Relaxed crystal structures

Ti3Cu3O (Fd-3m), relaxed in r2SCAN:
{"group": "Fd-3m", "origin": 2, "cell": {"a": 11.167}, "sites": [["Cu", "16c", 0, 0, 0], ["Ti", "48f", 0.4389, 0.125, 0.125], ["Cu", "32e", 0.2087, 0.2087, 0.2087], ["O", "16d", 0.5, 0.5, 0.5]]}

Ti3Pd2CuO (Fd-3m), relaxed in r2SCAN:
{"group": "Fd-3m", "origin": 2, "cell": {"a": 11.433}, "sites": [["Cu", "16c", 0, 0, 0], ["Ti", "48f", 0.4379, 0.125, 0.125], ["Pd", "32e", 0.2152, 0.2152, 0.2152], ["O", "16d", 0.5, 0.5, 0.5]]}

LiTi3Pd2O (Fd-3m), relaxed in r2SCAN:
{"group": "Fd-3m", "origin": 2, "cell": {"a": 11.432}, "sites": [["Li", "16c", 0, 0, 0], ["Ti", "48f", 0.4428, 0.125, 0.125], ["Pd", "32e", 0.2131, 0.2131, 0.2131], ["O", "16d", 0.5, 0.5, 0.5]]}

Ti3NiPd2O (Fd-3m), relaxed in r2SCAN:
{"group": "Fd-3m", "origin": 2, "cell": {"a": 11.368}, "sites": [["Ni", "16c", 0, 0, 0], ["Ti", "48f", 0.4341, 0.125, 0.125], ["Pd", "32e", 0.2146, 0.2146, 0.2146], ["O", "16d", 0.5, 0.5, 0.5]]}

Ti3Pd2InO (Fd-3m), relaxed in PBEsol:
{"group": "Fd-3m", "origin": 2, "cell": {"a": 11.743}, "sites": [["In", "16c", 0, 0, 0], ["Ti", "48f", 0.4447, 0.125, 0.125], ["Pd", "32e", 0.2205, 0.2205, 0.2205], ["O", "16d", 0.5, 0.5, 0.5]]}

Ti3Rh2SnO (Fd-3m), relaxed in PBEsol:
{"group": "Fd-3m", "origin": 2, "cell": {"a": 11.652}, "sites": [["Sn", "16c", 0, 0, 0], ["Ti", "48f", 0.4437, 0.125, 0.125], ["Rh", "32e", 0.2215, 0.2215, 0.2215], ["O", "16d", 0.5, 0.5, 0.5]]}

Ti3Pd2CdO (Fd-3m), relaxed in r2SCAN:
{"group": "Fd-3m", "origin": 2, "cell": {"a": 11.795}, "sites": [["Cd", "16c", 0, 0, 0], ["Ti", "48f", 0.4448, 0.125, 0.125], ["Pd", "32e", 0.2214, 0.2214, 0.2214], ["O", "16d", 0.5, 0.5, 0.5]]}

Ti3Pt2CuO (Fd-3m), relaxed in r2SCAN:
{"group": "Fd-3m", "origin": 2, "cell": {"a": 11.457}, "sites": [["Cu", "16c", 0, 0, 0], ["Ti", "48f", 0.4346, 0.125, 0.125], ["Pt", "32e", 0.2171, 0.2171, 0.2171], ["O", "16d", 0.5, 0.5, 0.5]]}

Ti3Pt2CuO (Fd-3m), relaxed in PBEsol:
{"group": "Fd-3m", "origin": 2, "cell": {"a": 11.388}, "sites": [["Cu", "16c", 0, 0, 0], ["Ti", "48f", 0.4347, 0.125, 0.125], ["Pt", "32e", 0.2165, 0.2165, 0.2165], ["O", "16d", 0.5, 0.5, 0.5]]}

Ti3Pt2AuO (Fd-3m), relaxed in PBEsol:
{"group": "Fd-3m", "origin": 2, "cell": {"a": 11.683}, "sites": [["Au", "16c", 0, 0, 0], ["Ti", "48f", 0.4364, 0.125, 0.125], ["Pt", "32e", 0.2234, 0.2234, 0.2234], ["O", "16d", 0.5, 0.5, 0.5]]}

LiTi3Pt2O (Fd-3m), relaxed in r2SCAN:
{"group": "Fd-3m", "origin": 2, "cell": {"a": 11.408}, "sites": [["Li", "16c", 0, 0, 0], ["Ti", "48f", 0.4372, 0.125, 0.125], ["Pt", "32e", 0.214, 0.214, 0.214], ["O", "16d", 0.5, 0.5, 0.5]]}
